Computed properties of MgAlInTiN4 (P3m1)

This crystal was derived from MgIn2TiN4 (P-6m2; itself a randomly generated crystal) by replacing 50% of the In by Al in an ordered pattern.

How was it computed?
VASP relaxed the cell in PBEsol, with PBE PAW potentials (N, Mg, Al, Ti_sv, In_d), a 520 eV cutoff, Gaussian smearing of 0.02 eV. That geometry also served for the hybrid HSE06 (VASP). A copy was also relaxed with the machine-learned potential PET-OMAD-S.

Computing times, on virtual CPUs of a shared server
Method | k-points | One run
PBEsol (VASP) | 8×8×3 | not given
rSCAN (GPAW) | 8×8×3 | 6.1 min on 2 CPUs
HSE06 (VASP) | 5×5×2 | not given
PET-OMAD-S | n/a | under 1 s on 1 CPU
One run is the wall time to compute the 8-atom cell from scratch, at fixed geometry with those k-points, plus any analysis of its bands, orbitals and charges, which differs between methods.

The HSE06 k-mesh misses a band edge, which was reached by a step of 0.39 eV along the PBEsol bands.

Where are the atoms?
The crystal is trigonal (P3m1). Its primitive cell in POSCAR format:
MgAlInTiN4
1.0
3.4117 0 0
-1.7059 2.9546 0
0 0 9.5322
N Mg Ti Al In
4 1 1 1 1
Direct
0.6667 0.3333 0.7587
0 0 0.9864
0.3333 0.6667 0.5167
0.6667 0.3333 0.2086
0.6667 0.3333 0.5277
0.6667 0.3333 0.9933
0.3333 0.6667 0.7235
0.3333 0.6667 0.2851

What does the calculation predict?
Band gap (eV): PBEsol gives 0.38, HSE06 gives 1.25
Formation energy (eV/atom): PBEsol gives −0.826, PET-OMAD-S gives −0.826
Volume per atom (Å³): PBEsol gives 12.01, PET-OMAD-S gives 12.01
Bulk modulus (GPa): PBEsol gives 168, PET-OMAD-S gives 169

In PBEsol the gap is indirect; the valence edge is mainly N p; the conduction edge is mainly Ti d. Local-orbital PBE in the program CP2K has no result, as it failed a test of convergence.

What is known of its stability?
At 0 K, PBEsol finds no imaginary vibration at the zone centre. Its PBEsol energy of mixing from MgIn2TiN4 and MgAl2TiN4 in the P-6m2 structure is +23 meV/atom.